Relaxed structures from a DFT study of the etch step *Ga + *OH + HBr(g) → *Ga-Br + H2O(g) (HBr turning OH into H2O) on GaN(10-10), with one OH on each top Ga and one H on each top N

They can include metastable forms, forms that only their symmetry keeps from distorting, and reference structures, such as a clean host or a free molecule. Many lattices were held, and may come from another functional. Learned potentials proposed many of the starting structures, and made any amorphous part.

A slab (48 Ga, 24 H, 48 N and 12 O atoms), relaxed in r2SCAN+rVV10 with the first 66 atoms held:
132
Lattice="10.8451 0 0 -4.9375 9.0948 0 0 0 27.5" pbc="T T F"
H 3.904 1.335 6
H 6.695 2.85 6.001
H -1.358 4.366 6.001
H 1.434 5.881 6
H 4.227 7.397 6
H -3.826 8.913 6
O 1.875 0.175 6.474
O 4.667 1.692 6.474
O 7.458 3.207 6.474
O -0.595 4.723 6.474
O 2.197 6.238 6.474
O 4.99 7.754 6.474
H 8.355 1.286 7.27
H 0.302 2.801 7.27
H 3.094 4.317 7.27
H 5.886 5.833 7.27
H -2.167 7.349 7.27
H 0.626 8.865 7.27
Ga 1.416 0.73 8.147
Ga 4.208 2.245 8.147
Ga 7 3.761 8.147
Ga -1.053 5.277 8.147
Ga 1.739 6.793 8.147
Ga 4.531 8.308 8.147
N 8.535 0.926 8.213
N 0.482 2.442 8.213
N 3.275 3.957 8.213
N 6.067 5.473 8.213
N -1.986 6.989 8.213
N 0.806 8.505 8.213
Ga 6.812 0.773 9.089
N 3.098 0.956 9.089
Ga -1.241 2.288 9.089
N 5.89 2.471 9.089
Ga 1.551 3.804 9.089
N -2.163 3.987 9.089
Ga 4.343 5.32 9.089
N 0.629 5.503 9.089
Ga -3.71 6.836 9.089
N 3.421 7.019 9.089
Ga -0.918 8.352 9.089
N -4.632 8.535 9.089
Ga 0.002 0.001 10.917
N 7.124 0.199 10.915
Ga 2.794 1.516 10.917
N -0.929 1.715 10.915
Ga 5.586 3.032 10.918
N 1.863 3.231 10.915
Ga -2.467 4.548 10.918
N 4.656 4.747 10.915
Ga 0.325 6.064 10.917
N -3.397 6.262 10.915
Ga 3.117 7.58 10.917
N -0.605 7.778 10.915
Ga 5.424 0.001 11.837
N 1.702 0.199 11.839
Ga 8.216 1.518 11.838
N 4.494 1.715 11.839
Ga 0.163 3.033 11.837
N 7.285 3.231 11.841
Ga 2.955 4.549 11.837
N -0.767 4.746 11.839
Ga 5.747 6.064 11.838
N 2.025 6.262 11.839
Ga -2.306 7.58 11.837
N 4.817 7.778 11.839
Ga 1.399 0.758 13.675
N 8.521 0.956 13.671
Ga 4.189 2.276 13.676
N 0.468 2.471 13.671
Ga 6.982 3.788 13.676
N 3.26 3.988 13.671
Ga -1.069 5.305 13.675
N 6.053 5.503 13.671
Ga 1.72 6.823 13.676
N -2 7.019 13.671
Ga 4.514 8.335 13.675
N 0.791 8.536 13.671
Ga 6.822 0.757 14.596
N 3.099 0.956 14.601
Ga -1.233 2.275 14.594
N 5.89 2.471 14.602
Ga 1.561 3.788 14.595
N -2.163 3.988 14.601
Ga 4.353 5.304 14.596
N 0.63 5.503 14.601
Ga -3.701 6.822 14.594
N 3.422 7.019 14.601
Ga -0.908 8.335 14.595
N -4.632 8.535 14.6
Ga -0.004 0.015 16.428
N 7.126 0.199 16.427
Ga 2.787 1.53 16.429
N -0.926 1.714 16.424
Ga 5.581 3.047 16.429
N 1.866 3.23 16.426
Ga -2.473 4.562 16.428
N 4.658 4.746 16.427
Ga 0.318 6.078 16.429
N -3.395 6.262 16.425
Ga 3.112 7.595 16.429
N -0.603 7.778 16.427
N 1.72 0.169 17.309
N 4.512 1.686 17.309
N 7.305 3.201 17.309
N -0.749 4.717 17.309
N 2.044 6.233 17.309
N 4.836 7.749 17.309
Ga 8.233 1.487 17.372
Ga 0.179 3.002 17.371
Ga 2.972 4.517 17.373
Ga 5.764 6.034 17.371
Ga -2.29 7.549 17.371
Ga 0.503 9.065 17.373
H 1.512 0.523 18.251
H 4.304 2.04 18.251
H 7.098 3.555 18.251
H -0.956 5.07 18.251
H 1.837 6.586 18.251
H 4.629 8.103 18.251
O 8.458 0.792 19.048
O 0.403 2.306 19.047
O 3.195 3.821 19.049
O 5.988 5.339 19.048
O -2.067 6.853 19.048
O 0.725 8.369 19.05
H 9.175 1.242 19.517
H 1.12 2.756 19.516
H 3.911 4.271 19.519
H 6.704 5.788 19.518
H -1.35 7.303 19.517
H 1.44 8.819 19.521

A slab (1 Br, 48 Ga, 25 H, 48 N and 12 O atoms), relaxed in r2SCAN+rVV10 with the first 66 atoms held:
134
Lattice="10.8451 0 0 -4.9375 9.0948 0 0 0 27.5" pbc="T T F"
H 3.904 1.335 6
H 6.695 2.85 6.001
H -1.358 4.366 6.001
H 1.434 5.881 6
H 4.227 7.397 6
H -3.826 8.913 6
O 1.875 0.175 6.474
O 4.667 1.692 6.474
O 7.458 3.207 6.474
O -0.595 4.723 6.474
O 2.197 6.238 6.474
O 4.99 7.754 6.474
H 8.355 1.286 7.27
H 0.302 2.801 7.27
H 3.094 4.317 7.27
H 5.886 5.833 7.27
H -2.167 7.349 7.27
H 0.626 8.865 7.27
Ga 1.416 0.73 8.147
Ga 4.208 2.245 8.147
Ga 7 3.761 8.147
Ga -1.053 5.277 8.147
Ga 1.739 6.793 8.147
Ga 4.531 8.308 8.147
N 8.535 0.926 8.213
N 0.482 2.442 8.213
N 3.275 3.957 8.213
N 6.067 5.473 8.213
N -1.986 6.989 8.213
N 0.806 8.505 8.213
Ga 6.812 0.773 9.089
N 3.098 0.956 9.089
Ga -1.241 2.288 9.089
N 5.89 2.471 9.089
Ga 1.551 3.804 9.089
N -2.163 3.987 9.089
Ga 4.343 5.32 9.089
N 0.629 5.503 9.089
Ga -3.71 6.836 9.089
N 3.421 7.019 9.089
Ga -0.918 8.352 9.089
N -4.632 8.535 9.089
Ga 0.002 0.001 10.917
N 7.124 0.199 10.915
Ga 2.794 1.516 10.917
N -0.929 1.715 10.915
Ga 5.586 3.032 10.918
N 1.863 3.231 10.915
Ga -2.467 4.548 10.918
N 4.656 4.747 10.915
Ga 0.325 6.064 10.917
N -3.397 6.262 10.915
Ga 3.117 7.58 10.917
N -0.605 7.778 10.915
Ga 5.424 0.001 11.837
N 1.702 0.199 11.839
Ga 8.216 1.518 11.838
N 4.494 1.715 11.839
Ga 0.163 3.033 11.837
N 7.285 3.231 11.841
Ga 2.955 4.549 11.837
N -0.767 4.746 11.839
Ga 5.747 6.064 11.838
N 2.025 6.262 11.839
Ga -2.306 7.58 11.837
N 4.817 7.778 11.839
Ga 1.403 0.758 13.677
N 8.522 0.956 13.662
Ga 4.188 2.275 13.676
N 0.473 2.474 13.671
Ga 6.982 3.789 13.676
N 3.254 3.985 13.672
Ga -1.069 5.306 13.676
N 6.056 5.504 13.67
Ga 1.72 6.822 13.675
N -1.997 7.023 13.679
Ga 4.515 8.337 13.671
N 0.785 8.533 13.674
Ga 6.822 0.759 14.585
N 3.101 0.957 14.613
Ga -1.234 2.277 14.582
N 5.889 2.471 14.598
Ga 1.559 3.788 14.608
N -2.165 3.992 14.602
Ga 4.352 5.303 14.585
N 0.628 5.504 14.604
Ga -3.701 6.822 14.595
N 3.425 7.019 14.59
Ga -0.905 8.337 14.613
N -4.628 8.532 14.596
Ga 10.834 0.018 16.419
N 7.128 0.205 16.401
Ga 2.797 1.539 16.443
N -0.928 1.711 16.395
Ga 5.582 3.038 16.428
Ga -2.472 4.559 16.435
N 4.661 4.739 16.404
Ga 0.324 6.07 16.437
N -3.395 6.265 16.442
Ga 3.111 7.604 16.414
N 1.866 3.231 16.454
N -0.604 7.776 16.466
N 1.708 0.187 17.305
Ga 8.239 1.484 17.35
N 4.521 1.678 17.329
N 7.305 3.198 17.305
N -0.749 4.708 17.298
N 2.051 6.243 17.283
N 4.837 7.748 17.301
Ga 0.163 2.989 17.375
Ga 2.979 4.537 17.366
Ga 5.747 6.031 17.36
Ga -2.306 7.577 17.368
Ga 0.534 9.059 17.407
H 1.846 6.594 18.228
H 4.62 8.109 18.239
H 1.504 0.526 18.254
H 4.328 2.03 18.274
H 7.101 3.532 18.254
H -0.861 5.001 18.274
O 8.496 0.788 19.02
O 0.233 2.199 19.023
O 5.849 5.258 19.022
O 0.996 8.423 19.048
O 3.332 3.999 19.085
H 9.275 1.221 19.409
H 4.181 4.398 19.358
H 1.779 8.9 19.371
H 6.453 5.72 19.617
Br -2.12 6.988 19.635
H 0.453 2.862 19.695
H 1.888 4.611 19.855
O 0.922 4.805 19.91
H 0.817 5.634 20.39

A slab (1 Br, 48 Ga, 25 H, 48 N and 12 O atoms), relaxed in r2SCAN+rVV10 with the first 66 atoms held:
134
Lattice="10.8451 0 0 -4.9375 9.0948 0 0 0 27.5" pbc="T T F"
H 3.904 1.335 6
H 6.695 2.85 6.001
H -1.358 4.366 6.001
H 1.434 5.881 6
H 4.227 7.397 6
H -3.826 8.913 6
O 1.875 0.175 6.474
O 4.667 1.692 6.474
O 7.458 3.207 6.474
O -0.595 4.723 6.474
O 2.197 6.238 6.474
O 4.99 7.754 6.474
H 8.355 1.286 7.27
H 0.302 2.801 7.27
H 3.094 4.317 7.27
H 5.886 5.833 7.27
H -2.167 7.349 7.27
H 0.626 8.865 7.27
Ga 1.416 0.73 8.147
Ga 4.208 2.245 8.147
Ga 7 3.761 8.147
Ga -1.053 5.277 8.147
Ga 1.739 6.793 8.147
Ga 4.531 8.308 8.147
N 8.535 0.926 8.213
N 0.482 2.442 8.213
N 3.275 3.957 8.213
N 6.067 5.473 8.213
N -1.986 6.989 8.213
N 0.806 8.505 8.213
Ga 6.812 0.773 9.089
N 3.098 0.956 9.089
Ga -1.241 2.288 9.089
N 5.89 2.471 9.089
Ga 1.551 3.804 9.089
N -2.163 3.987 9.089
Ga 4.343 5.32 9.089
N 0.629 5.503 9.089
Ga -3.71 6.836 9.089
N 3.421 7.019 9.089
Ga -0.918 8.352 9.089
N -4.632 8.535 9.089
Ga 0.002 0.001 10.917
N 7.124 0.199 10.915
Ga 2.794 1.516 10.917
N -0.929 1.715 10.915
Ga 5.586 3.032 10.918
N 1.863 3.231 10.915
Ga -2.467 4.548 10.918
N 4.656 4.747 10.915
Ga 0.325 6.064 10.917
N -3.397 6.262 10.915
Ga 3.117 7.58 10.917
N -0.605 7.778 10.915
Ga 5.424 0.001 11.837
N 1.702 0.199 11.839
Ga 8.216 1.518 11.838
N 4.494 1.715 11.839
Ga 0.163 3.033 11.837
N 7.285 3.231 11.841
Ga 2.955 4.549 11.837
N -0.767 4.746 11.839
Ga 5.747 6.064 11.838
N 2.025 6.262 11.839
Ga -2.306 7.58 11.837
N 4.817 7.778 11.839
Ga 1.398 0.755 13.678
N 8.525 0.957 13.671
Ga 4.191 2.279 13.674
N 0.463 2.469 13.671
Ga 6.985 3.789 13.677
N 3.261 3.99 13.665
Ga -1.071 5.304 13.676
N 6.059 5.507 13.676
Ga 1.724 6.826 13.673
N -2.006 7.017 13.677
Ga 4.517 8.336 13.678
N 0.795 8.537 13.667
Ga 6.826 0.76 14.591
N 3.1 0.958 14.599
Ga -1.234 2.273 14.605
N 5.893 2.47 14.597
Ga 1.561 3.789 14.585
N -2.163 3.991 14.609
Ga 4.353 5.308 14.591
N 0.631 5.504 14.594
Ga 7.141 6.819 14.614
N 3.42 7.022 14.6
Ga -0.906 8.341 14.577
N -4.63 8.533 14.611
Ga 10.837 0.011 16.445
N 7.131 0.201 16.421
Ga 2.788 1.551 16.425
N 9.913 1.71 16.437
Ga 5.588 3.059 16.424
N 1.863 3.239 16.409
Ga -2.471 4.555 16.441
N 4.663 4.75 16.404
Ga 0.332 6.072 16.42
Ga 3.12 7.596 16.434
N -0.591 7.779 16.407
N -3.389 6.261 16.476
N 1.729 0.188 17.299
N 4.516 1.696 17.299
N 7.307 3.2 17.314
N -0.744 4.726 17.304
N 2.049 6.229 17.303
Ga -2.286 7.596 17.305
N 4.834 7.74 17.31
Ga 0.509 9.09 17.33
Ga 8.233 1.487 17.397
Ga 0.188 3.002 17.367
Ga 2.985 4.51 17.361
Ga 5.744 6.026 17.419
H 4.305 2.048 18.242
H 1.508 0.459 18.27
H 7.082 3.556 18.253
H -0.9 5.018 18.272
H 1.859 6.557 18.255
H 4.68 8.076 18.271
O 3.191 3.792 19.022
O 5.859 5.126 19.004
O 0.615 8.352 19.021
O 8.308 0.736 19.052
O 0.357 2.369 19.052
O -1.652 7.134 19.077
H -0.789 7.628 19.29
H 3.968 4.199 19.439
H 1.113 2.745 19.524
H 9.053 1.043 19.589
H 1.282 8.769 19.586
H 6.098 5.759 19.708
H -2.405 7.395 19.723
Br -4.245 7.993 20.301

A slab (1 Br, 48 Ga, 23 H, 48 N and 11 O atoms), relaxed in r2SCAN+rVV10 with the first 66 atoms held:
131
Lattice="10.8451 0 0 -4.9375 9.0948 0 0 0 27.5" pbc="T T F"
H 3.904 1.335 6
H 6.695 2.85 6.001
H -1.358 4.366 6.001
H 1.434 5.881 6
H 4.227 7.397 6
H -3.826 8.913 6
O 1.875 0.175 6.474
O 4.667 1.692 6.474
O 7.458 3.207 6.474
O -0.595 4.723 6.474
O 2.197 6.238 6.474
O 4.99 7.754 6.474
H 8.355 1.286 7.27
H 0.302 2.801 7.27
H 3.094 4.317 7.27
H 5.886 5.833 7.27
H -2.167 7.349 7.27
H 0.626 8.865 7.27
Ga 1.416 0.73 8.147
Ga 4.208 2.245 8.147
Ga 7 3.761 8.147
Ga -1.053 5.277 8.147
Ga 1.739 6.793 8.147
Ga 4.531 8.308 8.147
N 8.535 0.926 8.213
N 0.482 2.442 8.213
N 3.275 3.957 8.213
N 6.067 5.473 8.213
N -1.986 6.989 8.213
N 0.806 8.505 8.213
Ga 6.812 0.773 9.089
N 3.098 0.956 9.089
Ga -1.241 2.288 9.089
N 5.89 2.471 9.089
Ga 1.551 3.804 9.089
N -2.163 3.987 9.089
Ga 4.343 5.32 9.089
N 0.629 5.503 9.089
Ga -3.71 6.836 9.089
N 3.421 7.019 9.089
Ga -0.918 8.352 9.089
N -4.632 8.535 9.089
Ga 0.002 0.001 10.917
N 7.124 0.199 10.915
Ga 2.794 1.516 10.917
N -0.929 1.715 10.915
Ga 5.586 3.032 10.918
N 1.863 3.231 10.915
Ga -2.467 4.548 10.918
N 4.656 4.747 10.915
Ga 0.325 6.064 10.917
N -3.397 6.262 10.915
Ga 3.117 7.58 10.917
N -0.605 7.778 10.915
Ga 5.424 0.001 11.837
N 1.702 0.199 11.839
Ga 8.216 1.518 11.838
N 4.494 1.715 11.839
Ga 0.163 3.033 11.837
N 7.285 3.231 11.841
Ga 2.955 4.549 11.837
N -0.767 4.746 11.839
Ga 5.747 6.064 11.838
N 2.025 6.262 11.839
Ga -2.306 7.58 11.837
N 4.817 7.778 11.839
Ga 1.398 0.759 13.673
N 8.52 0.956 13.67
Ga 4.193 2.277 13.675
N 0.47 2.474 13.664
Ga 6.981 3.787 13.677
N 3.263 3.989 13.665
Ga -1.07 5.307 13.675
N 6.052 5.503 13.673
Ga 1.722 6.826 13.675
N -2.004 7.019 13.675
Ga 4.513 8.336 13.674
N 0.792 8.538 13.678
Ga 6.828 0.759 14.609
N 3.101 0.955 14.595
Ga -1.233 2.28 14.585
N 5.891 2.47 14.605
Ga 1.562 3.793 14.583
N -2.166 3.994 14.604
Ga 4.351 5.304 14.594
N 0.628 5.508 14.601
Ga 7.14 6.818 14.599
N 3.422 7.021 14.602
Ga -0.909 8.336 14.594
N -4.63 8.531 14.596
Ga 10.826 0.021 16.417
N 7.136 0.205 16.444
Ga 2.794 1.541 16.418
N -0.921 1.725 16.399
Ga 5.584 3.042 16.436
N 1.876 3.236 16.403
Ga 8.372 4.551 16.437
N 4.656 4.739 16.416
Ga 0.327 6.079 16.433
N 7.442 6.255 16.45
Ga 3.114 7.596 16.434
N -0.614 7.774 16.437
N 1.71 0.186 17.288
N 4.51 1.679 17.315
Ga 0.196 2.995 17.34
N 7.306 3.195 17.323
N -0.742 4.71 17.304
N 2.048 6.232 17.308
Ga -2.31 7.579 17.341
N 4.839 7.753 17.312
Ga 8.257 1.484 17.405
Ga 2.972 4.517 17.369
Ga 5.736 6.03 17.382
Ga 0.515 9.068 17.392
H 1.507 0.536 18.232
H 1.853 6.611 18.246
H 4.629 8.141 18.244
H 4.295 2.047 18.251
H 7.094 3.544 18.265
H -0.902 5.002 18.273
O 8.759 0.865 19.034
O 0.474 2.336 19.022
O 3.169 3.785 19.032
O 5.811 5.24 19.032
O 0.992 8.392 19.005
H 9.536 1.353 19.354
H 1.216 2.786 19.456
H 3.897 4.228 19.494
Br -2.102 7.008 19.63
H 0.253 8.248 19.608
H 6.355 5.723 19.666

A slab (1 Br, 48 Ga, 23 H, 48 N and 11 O atoms), relaxed in r2SCAN+rVV10 with the first 66 atoms held:
131
Lattice="10.8451 0 0 -4.9375 9.0948 0 0 0 27.5" pbc="T T F"
H 3.904 1.335 6
H 6.695 2.85 6.001
H -1.358 4.366 6.001
H 1.434 5.881 6
H 4.227 7.397 6
H -3.826 8.913 6
O 1.875 0.175 6.474
O 4.667 1.692 6.474
O 7.458 3.207 6.474
O -0.595 4.723 6.474
O 2.197 6.238 6.474
O 4.99 7.754 6.474
H 8.355 1.286 7.27
H 0.302 2.801 7.27
H 3.094 4.317 7.27
H 5.886 5.833 7.27
H -2.167 7.349 7.27
H 0.626 8.865 7.27
Ga 1.416 0.73 8.147
Ga 4.208 2.245 8.147
Ga 7 3.761 8.147
Ga -1.053 5.277 8.147
Ga 1.739 6.793 8.147
Ga 4.531 8.308 8.147
N 8.535 0.926 8.213
N 0.482 2.442 8.213
N 3.275 3.957 8.213
N 6.067 5.473 8.213
N -1.986 6.989 8.213
N 0.806 8.505 8.213
Ga 6.812 0.773 9.089
N 3.098 0.956 9.089
Ga -1.241 2.288 9.089
N 5.89 2.471 9.089
Ga 1.551 3.804 9.089
N -2.163 3.987 9.089
Ga 4.343 5.32 9.089
N 0.629 5.503 9.089
Ga -3.71 6.836 9.089
N 3.421 7.019 9.089
Ga -0.918 8.352 9.089
N -4.632 8.535 9.089
Ga 0.002 0.001 10.917
N 7.124 0.199 10.915
Ga 2.794 1.516 10.917
N -0.929 1.715 10.915
Ga 5.586 3.032 10.918
N 1.863 3.231 10.915
Ga -2.467 4.548 10.918
N 4.656 4.747 10.915
Ga 0.325 6.064 10.917
N -3.397 6.262 10.915
Ga 3.117 7.58 10.917
N -0.605 7.778 10.915
Ga 5.424 0.001 11.837
N 1.702 0.199 11.839
Ga 8.216 1.518 11.838
N 4.494 1.715 11.839
Ga 0.163 3.033 11.837
N 7.285 3.231 11.841
Ga 2.955 4.549 11.837
N -0.767 4.746 11.839
Ga 5.747 6.064 11.838
N 2.025 6.262 11.839
Ga -2.306 7.58 11.837
N 4.817 7.778 11.839
Ga 1.4 0.758 13.676
N 8.523 0.958 13.666
Ga 4.189 2.276 13.674
N 0.469 2.473 13.668
Ga 6.981 3.791 13.676
N 3.257 3.987 13.666
Ga -1.07 5.309 13.676
N 6.052 5.505 13.673
Ga 1.72 6.826 13.676
N -2.002 7.023 13.68
Ga 4.513 8.337 13.673
N 0.786 8.536 13.675
Ga 6.823 0.761 14.589
N 3.1 0.956 14.604
Ga -1.234 2.28 14.586
N 5.889 2.473 14.599
Ga 1.559 3.792 14.591
N -2.165 3.994 14.606
Ga 4.348 5.304 14.59
N 0.627 5.509 14.605
Ga 7.14 6.822 14.599
N 3.422 7.02 14.597
Ga -0.907 8.338 14.611
N -4.632 8.534 14.598
Ga 10.831 0.019 16.421
N 7.134 0.206 16.408
Ga 2.795 1.542 16.43
N -0.927 1.719 16.41
Ga 5.575 3.045 16.428
N 1.867 3.233 16.415
Ga -2.473 4.562 16.436
N 4.649 4.741 16.412
Ga 0.326 6.078 16.439
N -3.401 6.263 16.447
Ga 3.11 7.598 16.425
N -0.606 7.778 16.463
N 1.709 0.187 17.294
N 4.516 1.68 17.316
N 7.3 3.204 17.308
N -0.743 4.711 17.309
N 2.048 6.236 17.309
N 4.836 7.751 17.307
Ga 8.235 1.492 17.357
Ga 0.186 2.994 17.356
Ga 2.968 4.519 17.374
Ga 5.74 6.026 17.375
Ga -2.309 7.578 17.367
Ga 0.529 9.069 17.403
H 1.506 0.533 18.24
H 1.849 6.614 18.247
H 4.626 8.11 18.247
H 4.304 2.042 18.254
H 7.085 3.54 18.254
H -0.909 5.013 18.274
O 8.515 0.819 19.033
O 0.401 2.296 19.031
O 3.155 3.791 19.037
O 5.798 5.245 19.03
O 0.984 8.424 19.037
H 1.748 8.905 19.392
H 9.256 1.268 19.468
H 1.127 2.734 19.499
H 3.889 4.225 19.498
H 6.391 5.704 19.638
Br -2.13 6.974 19.627
